Relaxed surfaces of K2AgHgSeAs (P-3m1)

Miller indices refer to the conventional cell with roughly a = 4.5 Å, c = 19.1 Å. A slab's termination, or an adsorbate's site, needn't be the most stable one. Unless it was free, the lattice is the bulk crystal's, which may come from another functional.

A (11-28) slab (14 Ag, 14 As, 14 Hg, 28 K and 14 Se atoms), relaxed in r2SCAN+rVV10:
84
Lattice="7.8483 0 0 0 26.0262 0 0 0 25.5884" pbc="T T F"
K 0.017 2.92 7.531
As 1.356 6.497 7.462
Se 6.537 0.038 7.645
As 6.494 13.161 7.618
K 0.063 9.546 7.703
K 7.845 22.612 7.7
Se 1.309 19.715 7.804
K 7.791 16.215 7.862
Hg 6.903 6.01 8.278
Ag 0.978 25.544 8.341
Hg 0.951 12.662 8.412
Ag 6.869 19.17 8.472
K 3.997 1.554 9.328
Hg 2.351 4.965 9.254
Ag 5.471 24.461 9.312
Hg 5.511 11.595 9.387
Ag 2.372 18.078 9.437
K 3.862 8.211 9.478
K 3.879 21.185 9.456
Se 2.815 24.406 9.526
As 5.036 4.984 9.613
K 3.966 14.817 9.607
Se 5.035 18.017 9.65
As 2.814 11.601 9.727
As 1.322 3.233 10.946
Hg 6.564 3.363 10.973
Se 6.556 22.767 10.977
Ag 1.318 22.863 10.977
As 6.531 9.885 11.101
Hg 1.292 10 11.123
Se 1.29 16.4 11.119
Ag 6.526 16.489 11.127
K 7.796 0.036 11.242
K 0.03 6.682 11.379
K 0.069 19.676 11.362
K 7.798 13.303 11.501
Hg 2.676 1.81 12.724
As 5.271 1.804 12.721
Se 2.619 21.322 12.722
Ag 5.221 21.328 12.727
K 3.927 24.511 12.654
K 3.924 5.124 12.794
K 3.924 18.137 12.794
As 2.577 8.444 12.867
Hg 5.172 8.438 12.865
K 3.921 11.764 12.934
Ag 2.627 14.947 12.862
Se 5.229 14.952 12.866
K 0.05 22.971 14.087
K 7.819 3.566 14.209
K 7.779 16.598 14.226
K 0.052 10.212 14.347
Hg 6.556 0.248 14.466
As 1.318 0.363 14.487
Ag 1.322 19.786 14.462
Se 6.558 19.874 14.47
Hg 1.284 6.885 14.615
As 6.526 7.015 14.643
Ag 6.531 13.411 14.611
Se 1.292 13.507 14.611
Se 2.813 18.258 15.939
As 5.034 24.674 15.861
As 2.813 5.264 15.976
K 3.882 21.457 15.982
K 3.986 2.037 16.11
Se 5.033 11.869 16.063
K 3.969 15.089 16.133
Ag 5.477 18.197 16.151
Hg 2.337 24.679 16.202
Hg 5.498 5.283 16.334
K 3.852 8.694 16.261
Ag 2.377 11.813 16.276
Ag 0.979 17.105 17.117
Ag 6.871 10.73 17.247
Hg 6.898 23.613 17.176
Hg 0.945 4.238 17.311
K 0.058 20.059 17.726
Se 6.539 16.559 17.784
K 7.786 0.702 17.885
Se 1.312 10.211 17.944
K 0.004 13.662 17.888
As 1.355 23.113 17.971
As 6.492 3.751 18.127
K 7.831 7.329 18.057

A (0001) slab (4 Ag, 4 As, 4 Hg, 8 K and 4 Se atoms), relaxed in r2SCAN+rVV10:
24
Lattice="4.5312 0 0 0 7.8483 0 0 0 34.2375" pbc="T T F"
K 0 0.177 8.109
As 2.266 6.553 10
Hg 0 5.16 10.055
Hg 2.266 1.328 10.349
As 0 2.621 10.434
K 2.266 4.007 12.643
K 0 7.769 12.652
Ag 0 2.612 14.821
Se 2.266 1.302 14.853
Se 0 5.232 14.923
Ag 2.266 6.543 14.938
K 0 0.047 17.126
K 2.266 3.877 17.112
Ag 0 5.23 19.3
Se 2.266 6.541 19.314
Ag 2.266 1.312 19.416
Se 0 2.622 19.385
K 2.266 4.003 21.586
K 0 7.766 21.594
As 2.266 1.303 23.804
Hg 0 2.596 23.888
As 0 5.219 24.237
Hg 2.266 6.612 24.183
K 2.266 3.747 26.129

A (11-20) slab (10 Ag, 10 As, 10 Hg, 20 K and 10 Se atoms), relaxed in r2SCAN+rVV10:
60
Lattice="7.8483 0 0 0 18.6775 0 0 0 24.6225" pbc="T T F"
As 5.484 6.893 7.493
As 2.365 11.785 7.493
Se 2.424 2.226 7.623
Se 5.424 16.451 7.623
K 0 0 7.709
K 0.057 4.496 7.736
K 7.791 14.181 7.736
K 0 9.339 7.776
Ag 4.81 2.257 8.255
Hg 3.142 6.907 8.33
Hg 4.707 11.77 8.33
Ag 3.039 16.42 8.255
Hg 6.318 6.889 9.91
Hg 1.53 11.788 9.91
Ag 1.432 2.215 9.97
Se 6.597 2.238 10.034
As 1.237 6.912 10.049
As 6.612 11.766 10.049
Se 1.252 16.439 10.034
Ag 6.416 16.463 9.97
K 3.924 0 10.162
K 3.889 4.433 10.235
K 3.96 14.245 10.235
K 3.924 9.339 10.297
K 0 0 12.311
Se 2.592 2.187 12.311
Ag 5.258 2.209 12.311
K 0.002 4.482 12.311
Hg 2.611 6.877 12.311
As 5.281 6.852 12.311
K 0 9.339 12.311
As 2.567 11.826 12.311
Hg 5.238 11.801 12.311
K 7.846 14.195 12.311
Ag 2.591 16.469 12.311
Se 5.257 16.491 12.311
K 3.924 9.339 14.325
K 3.889 4.433 14.387
K 3.96 14.245 14.387
K 3.924 0 14.46
Se 6.597 2.238 14.589
As 1.237 6.912 14.573
As 6.612 11.766 14.573
Se 1.252 16.439 14.589
Ag 1.432 2.215 14.653
Hg 6.318 6.889 14.713
Hg 1.53 11.788 14.713
Ag 6.416 16.463 14.653
Hg 3.142 6.907 16.293
Hg 4.707 11.77 16.293
Ag 4.81 2.257 16.367
Ag 3.039 16.42 16.367
K 0 9.339 16.846
K 0 0 16.914
K 0.057 4.496 16.887
K 7.791 14.181 16.887
Se 2.424 2.226 16.999
Se 5.424 16.451 16.999
As 5.484 6.893 17.129
As 2.365 11.785 17.129

A (11-23) slab (10 Ag, 10 As, 10 Hg, 20 K and 10 Se atoms), relaxed in r2SCAN+rVV10 with the first 23 atoms held:
60
Lattice="7.8483 0 0 3.9242 19.8758 0 0 0 27.1356" pbc="T T F"
As 1.308 4.159 11.669
Hg 6.54 4.17 11.673
K 7.848 11.798 12.038
Se 6.54 18.873 12.202
Ag 9.156 18.877 12.203
K 3.924 6.451 12.503
Se 5.232 13.906 12.805
Ag 10.464 13.902 12.804
K 7.848 1.105 12.969
As 6.54 8.744 13.338
Hg 9.156 8.733 13.334
K 7.848 16.002 13.568
Hg 2.616 3.395 13.802
As 5.232 3.384 13.798
K 3.924 11.024 14.167
Ag 5.232 18.102 14.332
Se 10.464 18.098 14.331
K 7.848 5.677 14.632
Ag 6.54 13.127 14.933
Se 9.156 13.131 14.934
K 3.924 0.33 15.098
As 2.616 7.97 15.467
Hg 5.232 7.958 15.463
K 7.671 13.215 7.834
K 4.266 7.763 8.302
Se 5.367 15.371 8.306
As 6.46 10.248 8.708
Ag 3.036 15.18 9.06
As 5.484 4.867 9.335
K 7.753 17.474 9.273
Hg 8.803 9.955 9.525
K 4.013 12.303 9.95
Se 10.252 19.365 9.912
Hg 3.097 4.713 9.981
K 7.915 6.913 10.349
Ag 4.801 19.393 10.465
Se 9.052 14.545 10.637
Ag 6.285 14.666 10.579
K 4.142 1.739 10.729
Hg 5.615 9.448 11.05
As 2.791 9.389 11.159
K 3.834 16.719 11.614
K 4.015 15.317 15.542
As 1.047 2.527 15.741
Hg 6.182 2.815 16.17
K 7.64 10.476 16.495
Se 6.644 17.443 16.484
Ag 9.408 17.387 16.566
Ag 3.051 12.629 16.668
Hg 8.602 7.484 17.115
Se 5.442 12.693 17.224
K 11.584 19.818 17.325
Hg 2.874 2.247 17.434
K 3.922 5.354 17.402
As 6.251 7.537 17.815
K 7.929 14.609 17.911
Ag 4.786 16.913 18.064
As 5.16 2.08 18.418
Se 10.313 16.744 18.855
K 7.982 18.939 19.294
